Relaxed surfaces of Bi4Ti3O12 (I4/mmm)

Miller indices refer to the conventional cell with roughly a = 3.8 Å, c = 33.2 Å. A slab's termination, or an adsorbate's site, needn't be the most stable one. Unless it was free, the lattice is the bulk crystal's, which may come from another functional.

A (107) slab with OH added as an adsorbate (24 Bi, 1 H, 73 O and 18 Ti atoms, net moment 1 μB), relaxed in r2SCAN with the first 73 atoms held:
116
Lattice="7.6217 0 0 -1.9054 21.1252 0 0 0 23.5657" pbc="T T F"
O -0.019 1.695 6.321
O 5.784 19.468 6.435
O 1.928 16.635 6.545
O 2.002 19.465 6.495
O 5.711 16.665 6.578
O 1.882 5.576 6.777
O 5.748 5.573 6.771
O 1.931 10.925 6.757
O 5.756 10.925 6.767
O 1.81 13.702 6.945
O 5.671 13.696 6.95
Ti 0.003 5.606 7.34
O 1.935 0.245 7.354
O 5.661 0.255 7.367
Ti 3.816 5.607 7.367
Ti 5.675 20.906 7.382
Bi 1.669 2.413 7.514
Bi 5.913 2.422 7.532
Bi 3.253 17.934 7.485
Bi 1.963 8.963 7.569
Bi 5.757 8.958 7.574
Bi -0.579 17.945 7.552
Ti 1.872 20.862 7.571
Bi 0.527 12.149 7.666
Bi 4.367 12.159 7.688
Ti 1.81 15.284 7.776
Ti 5.62 15.28 7.783
O -0.045 15.603 8.237
O 3.767 15.558 8.237
O -0.003 4.08 8.355
O 3.825 7.013 8.393
O 0.039 9.768 8.357
O 3.849 9.806 8.352
O 3.815 4.283 8.525
O 0.001 6.877 8.52
O 0 1.519 8.814
O 3.811 1.519 8.814
O 1.905 19.922 9.055
O 5.716 19.922 9.055
O 1.905 17.2 9.296
O 5.716 17.2 9.296
O 1.905 14.579 9.619
O 5.716 14.579 9.619
O 1.905 11.683 9.718
O 5.716 11.683 9.718
O 1.905 8.758 9.794
O 5.716 8.758 9.794
O 1.905 2.937 9.969
O 5.716 2.937 9.969
Ti 0 3.253 10.226
Ti 3.811 3.253 10.226
Bi 1.905 0.494 10.437
Bi 5.716 0.494 10.437
Bi 1.905 6.574 10.473
Bi 5.716 6.574 10.473
O 0 18.719 10.533
Ti 1.905 18.719 10.533
O 3.811 18.719 10.533
Ti 5.716 18.719 10.533
Bi 0 9.739 10.593
Bi 3.811 9.739 10.593
Bi 0 15.819 10.629
Bi 3.811 15.819 10.629
Ti 1.905 13.06 10.84
Ti 5.716 13.06 10.84
O 0 13.376 11.097
O 3.811 13.376 11.097
O 0 4.63 11.347
O 3.811 4.63 11.347
O 0 7.555 11.272
O 3.811 7.555 11.272
O 0 1.734 11.447
O 3.811 1.734 11.447
O 5.737 17.076 11.802
O 1.867 17.224 11.945
O 1.792 20.133 11.853
O 5.605 20.003 11.961
O 5.873 11.755 12.249
O 1.824 14.627 12.307
O 1.786 9.289 12.518
O 1.814 6.466 12.686
O 5.659 6.513 12.726
O 1.903 0.707 12.802
O 5.731 0.702 12.825
O 2.05 12.083 12.751
O 5.657 14.427 12.774
O 5.255 9.252 13.193
Ti 3.859 1.031 13.302
Ti 0.061 1.065 13.329
Bi 1.445 4.225 13.444
Bi 5.167 4.206 13.416
Bi -0.075 7.329 13.515
Bi 3.73 7.443 13.528
Ti 5.737 16.474 13.49
Bi 3.706 13.711 13.625
Bi 0.288 13.782 13.624
Ti 1.961 16.439 13.64
Bi 0.477 19.501 13.625
Ti 1.655 10.562 13.729
O 3.866 16.059 13.686
Bi 4.306 19.549 13.706
Ti 5.783 10.861 13.763
O -0.04 15.923 13.764
O 0.084 2.627 14.126
O 3.851 2.606 14.106
O -0.027 5.379 14.347
O 3.737 5.371 14.314
O -0.068 10.717 14.325
O 5.738 18.002 14.373
O 1.787 17.931 14.528
O 1.813 20.823 14.552
O 5.667 20.859 14.594
O 4.647 11.983 14.707
O 2.041 14.527 14.833
O 2.755 10.097 15.113
H 3.454 10.761 15.3

A (107) slab with OH added as an adsorbate (24 Bi, 1 H, 73 O and 18 Ti atoms, net moment 1 μB), relaxed in r2SCAN with the first 73 atoms held:
116
Lattice="7.6217 0 0 -1.9054 21.1252 0 0 0 23.5657" pbc="T T F"
O -0.019 1.695 6.321
O 5.784 19.468 6.435
O 1.928 16.635 6.545
O 2.002 19.465 6.495
O 5.711 16.665 6.578
O 1.882 5.576 6.777
O 5.748 5.573 6.771
O 1.931 10.925 6.757
O 5.756 10.925 6.767
O 1.81 13.702 6.945
O 5.671 13.696 6.95
Ti 0.003 5.606 7.34
O 1.935 0.245 7.354
O 5.661 0.255 7.367
Ti 3.816 5.607 7.367
Ti 5.675 20.906 7.382
Bi 1.669 2.413 7.514
Bi 5.913 2.422 7.532
Bi 3.253 17.934 7.485
Bi 1.963 8.963 7.569
Bi 5.757 8.958 7.574
Bi -0.579 17.945 7.552
Ti 1.872 20.862 7.571
Bi 0.527 12.149 7.666
Bi 4.367 12.159 7.688
Ti 1.81 15.284 7.776
Ti 5.62 15.28 7.783
O -0.045 15.603 8.237
O 3.767 15.558 8.237
O -0.003 4.08 8.355
O 3.825 7.013 8.393
O 0.039 9.768 8.357
O 3.849 9.806 8.352
O 3.815 4.283 8.525
O 0.001 6.877 8.52
O 0 1.519 8.814
O 3.811 1.519 8.814
O 1.905 19.922 9.055
O 5.716 19.922 9.055
O 1.905 17.2 9.296
O 5.716 17.2 9.296
O 1.905 14.579 9.619
O 5.716 14.579 9.619
O 1.905 11.683 9.718
O 5.716 11.683 9.718
O 1.905 8.758 9.794
O 5.716 8.758 9.794
O 1.905 2.937 9.969
O 5.716 2.937 9.969
Ti 0 3.253 10.226
Ti 3.811 3.253 10.226
Bi 1.905 0.494 10.437
Bi 5.716 0.494 10.437
Bi 1.905 6.574 10.473
Bi 5.716 6.574 10.473
O 0 18.719 10.533
Ti 1.905 18.719 10.533
O 3.811 18.719 10.533
Ti 5.716 18.719 10.533
Bi 0 9.739 10.593
Bi 3.811 9.739 10.593
Bi 0 15.819 10.629
Bi 3.811 15.819 10.629
Ti 1.905 13.06 10.84
Ti 5.716 13.06 10.84
O 0 13.376 11.097
O 3.811 13.376 11.097
O 0 4.63 11.347
O 3.811 4.63 11.347
O 0 7.555 11.272
O 3.811 7.555 11.272
O 0 1.734 11.447
O 3.811 1.734 11.447
O 1.676 20.357 11.615
O 5.594 17.174 11.85
O 5.739 19.983 12.015
O 2.289 14.944 12.236
O 1.815 17.701 12.259
O 1.882 9.426 12.519
O 5.667 11.959 12.515
O 5.542 14.601 12.524
O 5.729 0.529 12.736
O 1.855 6.497 12.703
O 5.678 6.464 12.714
O 5.697 9.232 12.696
O 1.934 12.229 12.675
O 1.876 0.814 12.888
Ti 3.789 0.873 13.228
O 0.014 15.922 13.16
Ti 0.051 1.021 13.33
Bi 5.13 4.044 13.374
Bi 1.316 4.152 13.391
Bi -0.075 7.347 13.491
Bi 3.77 7.278 13.495
Bi 3.676 13.844 13.507
Ti 5.721 16.426 13.513
Bi 0.54 19.077 13.531
Ti 1.892 10.716 13.685
Ti 5.688 10.654 13.7
Bi 4.391 19.48 13.676
Bi -0.083 13.858 13.78
Ti 1.933 16.316 13.834
O 3.87 16.206 13.925
O 3.956 2.415 14.126
O -0.072 2.636 14.081
O 3.741 5.288 14.286
O -0.035 5.387 14.326
O 0 10.722 14.272
O 3.761 10.695 14.281
O -1.529 18.055 14.314
O 1.881 20.508 14.358
O 5.551 20.89 14.643
O 1.71 14.688 14.77
O 1.428 17.678 14.866
O 6.068 14.924 15.094
H -1.215 15.257 15.933

A (107) slab with OH added as an adsorbate (24 Bi, 1 H, 73 O and 18 Ti atoms, net moment 1 μB), relaxed in HSE06+D4 with the first 73 atoms held:
116
Lattice="7.6217 0 0 -1.9054 21.1252 0 0 0 23.5657" pbc="T T F"
O -0.019 1.695 6.321
O 5.784 19.468 6.435
O 1.928 16.635 6.545
O 2.002 19.465 6.495
O 5.711 16.665 6.578
O 1.882 5.576 6.777
O 5.748 5.573 6.771
O 1.931 10.925 6.757
O 5.756 10.925 6.767
O 1.81 13.702 6.945
O 5.671 13.696 6.95
Ti 0.003 5.606 7.34
O 1.935 0.245 7.354
O 5.661 0.255 7.367
Ti 3.816 5.607 7.367
Ti 5.675 20.906 7.382
Bi 1.669 2.413 7.514
Bi 5.913 2.422 7.532
Bi 3.253 17.934 7.485
Bi 1.963 8.963 7.569
Bi 5.757 8.958 7.574
Bi -0.579 17.945 7.552
Ti 1.872 20.862 7.571
Bi 0.527 12.149 7.666
Bi 4.367 12.159 7.688
Ti 1.81 15.284 7.776
Ti 5.62 15.28 7.783
O -0.045 15.603 8.237
O 3.767 15.558 8.237
O -0.003 4.08 8.355
O 3.825 7.013 8.393
O 0.039 9.768 8.357
O 3.849 9.806 8.352
O 3.815 4.283 8.525
O 0.001 6.877 8.52
O 0 1.519 8.814
O 3.811 1.519 8.814
O 1.905 19.922 9.055
O 5.716 19.922 9.055
O 1.905 17.2 9.296
O 5.716 17.2 9.296
O 1.905 14.579 9.619
O 5.716 14.579 9.619
O 1.905 11.683 9.718
O 5.716 11.683 9.718
O 1.905 8.758 9.794
O 5.716 8.758 9.794
O 1.905 2.937 9.969
O 5.716 2.937 9.969
Ti 0 3.253 10.226
Ti 3.811 3.253 10.226
Bi 1.905 0.494 10.437
Bi 5.716 0.494 10.437
Bi 1.905 6.574 10.473
Bi 5.716 6.574 10.473
O 0 18.719 10.533
Ti 1.905 18.719 10.533
O 3.811 18.719 10.533
Ti 5.716 18.719 10.533
Bi 0 9.739 10.593
Bi 3.811 9.739 10.593
Bi 0 15.819 10.629
Bi 3.811 15.819 10.629
Ti 1.905 13.06 10.84
Ti 5.716 13.06 10.84
O 0 13.376 11.097
O 3.811 13.376 11.097
O 0 4.63 11.347
O 3.811 4.63 11.347
O 0 7.555 11.272
O 3.811 7.555 11.272
O 0 1.734 11.447
O 3.811 1.734 11.447
O 1.745 20.388 11.549
O 5.586 17.212 11.846
O 5.717 20.029 11.948
O 2.288 14.968 12.225
O 1.807 17.731 12.269
O 5.657 12.012 12.528
O 5.538 14.668 12.483
O 1.887 9.457 12.553
O 5.723 0.517 12.741
O 1.858 6.502 12.678
O 5.68 6.469 12.685
O 5.691 9.293 12.686
O 1.945 12.241 12.669
O 1.874 0.778 12.827
O 0.023 15.956 13.132
Ti 3.768 0.839 13.161
Ti 0.062 1.005 13.292
Bi 5.08 3.999 13.318
Bi 1.282 4.12 13.332
Bi 3.7 13.875 13.445
Bi 3.772 7.239 13.467
Bi -0.073 7.305 13.467
Ti 5.719 16.443 13.461
Bi 0.526 19.014 13.53
Bi 4.386 19.511 13.561
Ti 1.894 10.735 13.703
Ti 5.688 10.688 13.694
Bi -0.049 13.924 13.765
Ti 1.957 16.332 13.816
O 3.885 16.26 13.886
O -0.047 2.607 14.047
O 3.932 2.372 14.058
O 3.749 5.263 14.24
O -1.443 18.098 14.232
O -0.024 5.365 14.278
O 3.766 10.736 14.283
O -0.004 10.762 14.264
O 1.818 20.467 14.311
O 5.56 20.87 14.574
O 1.722 14.727 14.744
O 1.427 17.662 14.853
O 6.083 14.983 15.053
H -1.251 15.323 15.904

A (107) slab with OH added as an adsorbate (24 Bi, 1 H, 73 O and 18 Ti atoms, net moment 1 μB), relaxed in HSE06+D4 with the first 73 atoms held:
116
Lattice="7.6217 0 0 -1.9054 21.1252 0 0 0 23.5657" pbc="T T F"
O -0.019 1.695 6.321
O 5.784 19.468 6.435
O 1.928 16.635 6.545
O 2.002 19.465 6.495
O 5.711 16.665 6.578
O 1.882 5.576 6.777
O 5.748 5.573 6.771
O 1.931 10.925 6.757
O 5.756 10.925 6.767
O 1.81 13.702 6.945
O 5.671 13.696 6.95
Ti 0.003 5.606 7.34
O 1.935 0.245 7.354
O 5.661 0.255 7.367
Ti 3.816 5.607 7.367
Ti 5.675 20.906 7.382
Bi 1.669 2.413 7.514
Bi 5.913 2.422 7.532
Bi 3.253 17.934 7.485
Bi 1.963 8.963 7.569
Bi 5.757 8.958 7.574
Bi -0.579 17.945 7.552
Ti 1.872 20.862 7.571
Bi 0.527 12.149 7.666
Bi 4.367 12.159 7.688
Ti 1.81 15.284 7.776
Ti 5.62 15.28 7.783
O -0.045 15.603 8.237
O 3.767 15.558 8.237
O -0.003 4.08 8.355
O 3.825 7.013 8.393
O 0.039 9.768 8.357
O 3.849 9.806 8.352
O 3.815 4.283 8.525
O 0.001 6.877 8.52
O 0 1.519 8.814
O 3.811 1.519 8.814
O 1.905 19.922 9.055
O 5.716 19.922 9.055
O 1.905 17.2 9.296
O 5.716 17.2 9.296
O 1.905 14.579 9.619
O 5.716 14.579 9.619
O 1.905 11.683 9.718
O 5.716 11.683 9.718
O 1.905 8.758 9.794
O 5.716 8.758 9.794
O 1.905 2.937 9.969
O 5.716 2.937 9.969
Ti 0 3.253 10.226
Ti 3.811 3.253 10.226
Bi 1.905 0.494 10.437
Bi 5.716 0.494 10.437
Bi 1.905 6.574 10.473
Bi 5.716 6.574 10.473
O 0 18.719 10.533
Ti 1.905 18.719 10.533
O 3.811 18.719 10.533
Ti 5.716 18.719 10.533
Bi 0 9.739 10.593
Bi 3.811 9.739 10.593
Bi 0 15.819 10.629
Bi 3.811 15.819 10.629
Ti 1.905 13.06 10.84
Ti 5.716 13.06 10.84
O 0 13.376 11.097
O 3.811 13.376 11.097
O 0 4.63 11.347
O 3.811 4.63 11.347
O 0 7.555 11.272
O 3.811 7.555 11.272
O 0 1.734 11.447
O 3.811 1.734 11.447
O 5.74 17.102 11.779
O 1.791 20.15 11.813
O 1.858 17.268 11.929
O 5.607 20.02 11.924
O 5.818 11.748 12.249
O 1.831 14.665 12.257
O 1.801 9.343 12.496
O 1.813 6.471 12.657
O 5.663 6.528 12.698
O 2.035 12.132 12.726
O 5.643 14.457 12.749
O 1.902 0.697 12.772
O 5.731 0.695 12.785
O 5.215 9.271 13.242
Ti 3.862 1.027 13.269
Ti 0.06 1.055 13.296
Bi 1.395 4.204 13.38
Bi 5.128 4.191 13.361
Ti 5.734 16.497 13.444
Bi -0.071 7.307 13.486
Bi 3.728 7.414 13.5
Bi 0.31 13.849 13.573
Bi 3.698 13.774 13.572
O 3.861 16.101 13.595
Ti 1.964 16.483 13.6
Bi 0.494 19.505 13.564
Bi 4.313 19.548 13.648
Ti 1.653 10.604 13.693
O -0.035 15.967 13.677
Ti 5.738 10.869 13.777
O 0.092 2.61 14.083
O 3.864 2.591 14.067
O -0.082 10.746 14.248
O -0.024 5.371 14.297
O 3.748 5.369 14.269
O 5.722 18.002 14.334
O 1.793 17.948 14.495
O 1.814 20.816 14.494
O 5.65 20.855 14.543
O 4.617 12.053 14.667
O 2.052 14.598 14.768
O 2.72 10.18 15.097
H 3.412 10.84 15.294

A (101) slab (24 Bi, 72 O and 18 Ti atoms), relaxed in r2SCAN with the first 44 atoms held:
114
Lattice="7.6217 0 0 -1.9054 16.4925 0 0 0 26.056" pbc="T T F"
Bi 0 14.099 10.883
Bi 3.811 14.099 10.883
O 1.905 16.272 11.135
O 5.716 16.272 11.135
Bi 1.905 1.953 11.388
Bi 5.716 1.953 11.388
O 0 3.542 11.573
O 3.811 3.542 11.573
Bi 1.905 6.659 11.935
Bi 5.716 6.659 11.935
O 0 7.916 12.082
O 3.811 7.916 12.082
O 1.905 10.122 12.338
O 5.716 10.122 12.338
Ti 1.905 11.886 12.543
Ti 5.716 11.886 12.543
O 0 12.29 12.59
O 3.811 12.29 12.59
O 1.905 14.107 12.802
O 5.716 14.107 12.802
O 0 16.052 13.028
Ti 1.905 16.052 13.028
O 3.811 16.052 13.028
Ti 5.716 16.052 13.028
O 0 1.505 13.254
O 3.811 1.505 13.254
O 1.905 3.322 13.466
O 5.716 3.322 13.466
Ti 0 3.726 13.513
Ti 3.811 3.726 13.513
O 0 5.49 13.718
O 3.811 5.49 13.718
O 1.905 7.696 13.974
O 5.716 7.696 13.974
Bi 0 8.953 14.121
Bi 3.811 8.953 14.121
O 1.905 12.07 14.483
O 5.716 12.07 14.483
Bi 0 13.659 14.668
Bi 3.811 13.659 14.668
O 1.905 15.832 14.921
O 5.716 15.832 14.921
Bi 1.905 1.513 15.173
Bi 5.716 1.513 15.173
O 7.515 0.777 7.401
Bi 5.771 2.332 7.672
O -0.093 3.635 7.726
O 4.149 4.144 7.744
Bi 1.625 2.044 7.76
O 0.063 8.248 8.193
O 3.666 8.198 8.228
Bi 1.812 7.063 8.254
Bi 5.552 6.831 8.399
O 3.813 12.489 8.718
O 1.721 10.641 8.827
O 5.923 10.65 8.791
O 0.004 12.899 8.801
O 0.04 16.357 8.835
Ti 1.903 12.368 8.872
Ti 5.712 12.385 8.862
O 5.431 14.613 9.018
O 2.193 14.642 9.067
Ti 5.688 16.36 9.122
O 5.647 0.535 9.166
O 3.381 1.982 9.342
Ti 1.887 16.387 9.342
Ti 3.804 4.101 9.48
O 1.899 4.353 9.544
O 0.548 1.985 9.602
O 5.758 3.328 9.632
Ti 0.054 4.106 9.647
O -0.441 5.825 9.684
O 4.279 5.852 9.872
Bi -0.078 9.501 9.964
O 5.668 8.137 10.092
O 1.917 7.959 10.152
Bi 3.753 9.33 10.162
O 1.9 12.612 10.706
O 5.728 12.619 10.697
O 0.005 3 15.35
O 3.8 2.993 15.359
Bi 5.774 6.282 15.894
O -0.012 7.653 15.904
O 3.859 7.475 15.964
Bi 1.983 6.111 16.092
O 5.249 9.76 16.184
O 2.346 9.787 16.372
Ti 1.851 11.506 16.409
O 3.769 12.284 16.424
O 0.007 11.259 16.512
O 1.358 13.627 16.454
Ti 5.723 11.511 16.576
O -1.475 13.63 16.714
Ti 5.735 15.717 16.714
O 3.88 15.077 16.89
Ti 1.934 15.745 16.934
O 4.096 0.999 17.038
O 7.334 0.97 16.989
Ti 0.002 3.244 17.184
Ti 3.815 3.227 17.194
O 0.184 4.971 17.228
O -0.04 15.747 17.221
O 1.902 2.713 17.255
O 5.714 3.123 17.338
O 3.604 4.962 17.265
Bi 3.975 8.781 17.657
O 5.861 7.414 17.828
Bi 0.094 8.549 17.802
O 1.842 7.364 17.863
O 5.378 11.468 18.312
O 1.998 11.977 18.33
Bi 0.281 13.568 18.296
Bi 3.756 13.28 18.384
O 2.012 14.835 18.655

A (101) slab (24 Bi, 72 O and 18 Ti atoms), relaxed in r2SCAN with the first 59 atoms held:
114
Lattice="7.6217 0 0 -1.9054 16.4925 0 0 0 26.056" pbc="T T F"
O 7.515 0.777 6.151
Bi 5.771 2.332 6.422
Bi 1.625 2.044 6.51
O -0.093 3.635 6.476
O 4.149 4.144 6.494
O 0.063 8.248 6.943
Bi 1.812 7.063 7.004
O 3.666 8.198 6.978
Bi 5.552 6.831 7.149
O 5.923 10.65 7.541
O 3.813 12.489 7.468
O 1.721 10.641 7.577
Ti 1.903 12.368 7.622
Ti 5.712 12.385 7.612
O 0.004 12.899 7.551
O 0.04 16.357 7.585
O 2.193 14.642 7.817
O 5.431 14.613 7.768
O 5.647 0.535 7.916
Ti 5.688 16.36 7.872
O 3.381 1.982 8.092
Ti 1.887 16.387 8.092
Ti 3.804 4.101 8.23
O 1.899 4.353 8.294
O 0.548 1.985 8.352
O 5.758 3.328 8.382
Ti 0.054 4.106 8.397
O -0.441 5.825 8.434
O 4.279 5.852 8.622
Bi -0.078 9.501 8.714
O 5.668 8.137 8.842
O 1.917 7.959 8.902
Bi 3.753 9.33 8.912
O 5.728 12.619 9.447
O 1.9 12.612 9.456
Bi 0 14.099 9.633
Bi 3.811 14.099 9.633
O 1.905 16.272 9.885
O 5.716 16.272 9.885
Bi 1.905 1.953 10.138
Bi 5.716 1.953 10.138
O 0 3.542 10.323
O 3.811 3.542 10.323
Bi 1.905 6.659 10.685
Bi 5.716 6.659 10.685
O 0 7.916 10.832
O 3.811 7.916 10.832
O 1.905 10.122 11.088
O 5.716 10.122 11.088
Ti 1.905 11.886 11.293
Ti 5.716 11.886 11.293
O 0 12.29 11.34
O 3.811 12.29 11.34
O 1.905 14.107 11.552
O 5.716 14.107 11.552
O 0 16.052 11.778
Ti 1.905 16.052 11.778
O 3.811 16.052 11.778
Ti 5.716 16.052 11.778
O 0.196 1.452 12.065
O 3.642 1.454 12.052
O 5.721 3.257 12.168
O 1.907 3.413 12.212
Ti 3.869 3.806 12.214
Ti -0.054 3.796 12.274
O 3.938 5.524 12.314
O -0.128 5.506 12.406
O 1.915 7.7 12.646
O 5.739 7.755 12.749
Bi 0.07 8.975 12.67
Bi 3.849 8.945 12.846
O 2.024 12.005 13.267
O 5.64 12.161 13.259
Bi 3.724 13.541 13.334
Bi 1.938 1.582 13.55
Bi -0.221 13.711 13.467
O -1.677 15.664 13.755
O 1.832 15.81 13.83
O 0.108 3.15 14.128
O 3.684 3.159 14.14
Bi 5.661 1.566 14.459
O 0.076 7.751 14.616
Bi 5.855 6.393 14.73
O 3.84 7.547 14.704
Bi 2.015 6.23 14.908
O 5.139 9.838 14.852
O 2.241 9.799 15.22
O -0.032 11.264 15.225
Ti 1.814 11.544 15.194
O 3.741 12.331 15.241
O 1.265 13.633 15.25
Ti 5.681 11.527 15.382
O -1.491 13.604 15.53
Ti 5.76 15.693 15.546
O 3.888 15.162 15.744
Ti 1.852 15.732 15.727
O 7.343 0.982 15.764
O 4.065 1.025 15.906
Ti 0.085 3.401 15.939
O 5.71 3.124 16.008
Ti 3.689 3.382 15.969
O 0.083 5.136 15.995
O 3.688 5.117 16.076
O -0.083 15.702 16.229
O 1.886 3 16.331
Bi 4.017 8.877 16.427
O 5.907 7.597 16.539
Bi 0.22 8.735 16.478
O 1.872 7.422 16.666
O 5.394 11.333 17.092
O 1.969 11.972 17.117
Bi 0.25 13.538 17.134
Bi 3.701 13.338 17.181
O 2.02 14.762 17.466

A (101) slab with CO added as an adsorbate (24 Bi, 1 C, 73 O and 18 Ti atoms), relaxed in r2SCAN with the first 59 atoms held:
116
Lattice="7.6217 0 0 -1.9054 16.4925 0 0 0 26.056" pbc="T T F"
O 7.515 0.777 6.151
Bi 5.771 2.332 6.422
Bi 1.625 2.044 6.51
O -0.093 3.635 6.476
O 4.149 4.144 6.494
O 0.063 8.248 6.943
Bi 1.812 7.063 7.004
O 3.666 8.198 6.978
Bi 5.552 6.831 7.149
O 5.923 10.65 7.541
O 3.813 12.489 7.468
O 1.721 10.641 7.577
Ti 1.903 12.368 7.622
Ti 5.712 12.385 7.612
O 0.004 12.899 7.551
O 0.04 16.357 7.585
O 2.193 14.642 7.817
O 5.431 14.613 7.768
O 5.647 0.535 7.916
Ti 5.688 16.36 7.872
O 3.381 1.982 8.092
Ti 1.887 16.387 8.092
Ti 3.804 4.101 8.23
O 1.899 4.353 8.294
O 0.548 1.985 8.352
O 5.758 3.328 8.382
Ti 0.054 4.106 8.397
O -0.441 5.825 8.434
O 4.279 5.852 8.622
Bi -0.078 9.501 8.714
O 5.668 8.137 8.842
O 1.917 7.959 8.902
Bi 3.753 9.33 8.912
O 5.728 12.619 9.447
O 1.9 12.612 9.456
Bi 0 14.099 9.633
Bi 3.811 14.099 9.633
O 1.905 16.272 9.885
O 5.716 16.272 9.885
Bi 1.905 1.953 10.138
Bi 5.716 1.953 10.138
O 0 3.542 10.323
O 3.811 3.542 10.323
Bi 1.905 6.659 10.685
Bi 5.716 6.659 10.685
O 0 7.916 10.832
O 3.811 7.916 10.832
O 1.905 10.122 11.088
O 5.716 10.122 11.088
Ti 1.905 11.886 11.293
Ti 5.716 11.886 11.293
O 0 12.29 11.34
O 3.811 12.29 11.34
O 1.905 14.107 11.552
O 5.716 14.107 11.552
O 0 16.052 11.778
Ti 1.905 16.052 11.778
O 3.811 16.052 11.778
Ti 5.716 16.052 11.778
O 0.203 1.441 12.074
O 3.661 1.422 12.095
O 5.727 3.253 12.155
O 1.912 3.393 12.214
Ti 3.882 3.807 12.217
Ti -0.05 3.776 12.3
O 3.948 5.525 12.315
O -0.116 5.485 12.427
O 1.911 7.7 12.65
O 5.744 7.75 12.745
Bi 0.071 8.977 12.675
Bi 3.854 8.956 12.847
O 1.893 12.099 13.264
O 5.618 12.111 13.283
Bi 3.979 13.57 13.344
Bi 0.275 13.856 13.32
Bi 1.947 1.607 13.598
O -1.725 15.631 13.77
O 1.681 15.625 13.782
O 3.682 3.18 14.119
O 0.105 3.109 14.164
Bi 5.753 1.525 14.494
O 0.068 7.763 14.627
Bi 5.826 6.413 14.723
O 3.846 7.555 14.681
O 5.186 9.808 14.813
Bi 2.014 6.269 14.894
O 2.282 9.807 15.122
Ti 1.82 11.537 15.213
O 3.723 12.306 15.175
O -0.048 11.208 15.348
Ti 5.709 11.5 15.326
O 1.236 13.584 15.317
Ti 5.776 15.601 15.554
O 3.826 15.133 15.65
O 4.065 0.955 15.824
O 5.964 13.58 15.825
Ti 1.923 15.653 15.788
O 7.321 0.907 15.855
Ti 3.739 3.425 15.93
O 5.695 3.111 15.995
Ti 0.126 3.415 16.022
O 3.73 5.158 16.044
O 0.105 5.131 16.067
O 1.941 3.006 16.303
O -0.094 15.633 16.253
Bi 4.014 8.935 16.419
O 5.89 7.612 16.547
Bi 0.188 8.734 16.498
O 1.874 7.452 16.653
O 5.202 11.227 17.04
O 2.019 11.905 17.106
Bi 3.818 13.204 17.149
Bi 0.261 13.543 17.198
O 2.045 14.767 17.482
C -0.133 2.539 18.189
O -0.226 1.969 19.152

A (101) slab with CO added as an adsorbate (24 Bi, 1 C, 73 O and 18 Ti atoms), relaxed in r2SCAN with the first 59 atoms held:
116
Lattice="7.6217 0 0 -1.9054 16.4925 0 0 0 26.056" pbc="T T F"
O 7.515 0.777 6.151
Bi 5.771 2.332 6.422
Bi 1.625 2.044 6.51
O -0.093 3.635 6.476
O 4.149 4.144 6.494
O 0.063 8.248 6.943
Bi 1.812 7.063 7.004
O 3.666 8.198 6.978
Bi 5.552 6.831 7.149
O 5.923 10.65 7.541
O 3.813 12.489 7.468
O 1.721 10.641 7.577
Ti 1.903 12.368 7.622
Ti 5.712 12.385 7.612
O 0.004 12.899 7.551
O 0.04 16.357 7.585
O 2.193 14.642 7.817
O 5.431 14.613 7.768
O 5.647 0.535 7.916
Ti 5.688 16.36 7.872
O 3.381 1.982 8.092
Ti 1.887 16.387 8.092
Ti 3.804 4.101 8.23
O 1.899 4.353 8.294
O 0.548 1.985 8.352
O 5.758 3.328 8.382
Ti 0.054 4.106 8.397
O -0.441 5.825 8.434
O 4.279 5.852 8.622
Bi -0.078 9.501 8.714
O 5.668 8.137 8.842
O 1.917 7.959 8.902
Bi 3.753 9.33 8.912
O 5.728 12.619 9.447
O 1.9 12.612 9.456
Bi 0 14.099 9.633
Bi 3.811 14.099 9.633
O 1.905 16.272 9.885
O 5.716 16.272 9.885
Bi 1.905 1.953 10.138
Bi 5.716 1.953 10.138
O 0 3.542 10.323
O 3.811 3.542 10.323
Bi 1.905 6.659 10.685
Bi 5.716 6.659 10.685
O 0 7.916 10.832
O 3.811 7.916 10.832
O 1.905 10.122 11.088
O 5.716 10.122 11.088
Ti 1.905 11.886 11.293
Ti 5.716 11.886 11.293
O 0 12.29 11.34
O 3.811 12.29 11.34
O 1.905 14.107 11.552
O 5.716 14.107 11.552
O 0 16.052 11.778
Ti 1.905 16.052 11.778
O 3.811 16.052 11.778
Ti 5.716 16.052 11.778
O 1.906 3.363 12.129
O 0.112 1.412 12.235
O 5.716 3.396 12.244
Ti -0.041 3.857 12.245
Ti 3.851 3.872 12.199
O 3.734 1.41 12.267
O 3.822 5.599 12.268
O -0.018 5.578 12.364
Bi 0.005 9.006 12.631
O 1.934 7.752 12.687
O 5.7 7.794 12.719
Bi 3.854 8.956 12.754
Bi 0.05 14.006 13.205
Bi 3.961 13.72 13.304
O 1.95 11.973 13.375
O 5.614 12.135 13.494
Bi 1.918 1.713 13.633
O 1.626 15.496 13.843
O -1.729 15.35 13.877
O 0.237 3.352 14.108
O 3.59 3.39 14.119
Bi 5.632 1.676 14.343
O 0.032 7.71 14.588
Bi 1.934 6.33 14.659
O 3.742 7.692 14.699
Bi 5.815 6.188 14.754
O 0.119 10.596 15.115
Ti 6.044 11.379 15.219
Ti 1.695 11.831 15.167
O 3.774 15.954 15.255
O 0.463 13.199 15.373
O 5.126 9.915 15.515
O 3.396 12.808 15.453
Ti 5.649 16.021 15.645
O -0.058 1.318 15.671
O 3.803 1.274 15.678
Ti 1.88 15.953 15.658
Ti 0.107 3.489 15.925
Ti 3.703 3.561 15.943
O -0.065 5.247 15.917
O 5.685 3.189 15.973
O 3.865 5.307 16.024
O -0.071 15.724 16.096
O 2.443 10.263 16.277
O 1.896 3.3 16.42
O 1.824 7.414 16.534
Bi 0.029 8.587 16.519
O 5.88 7.32 16.56
Bi 3.913 8.404 16.711
O 5.92 12.372 16.74
O 2.172 14.826 17.156
O 5.344 14.929 17.174
Bi -0.135 13.946 17.324
O 1.578 11.904 17.416
Bi 3.819 13.458 17.431
C 2.146 10.739 17.503
O 2.422 10.115 18.519
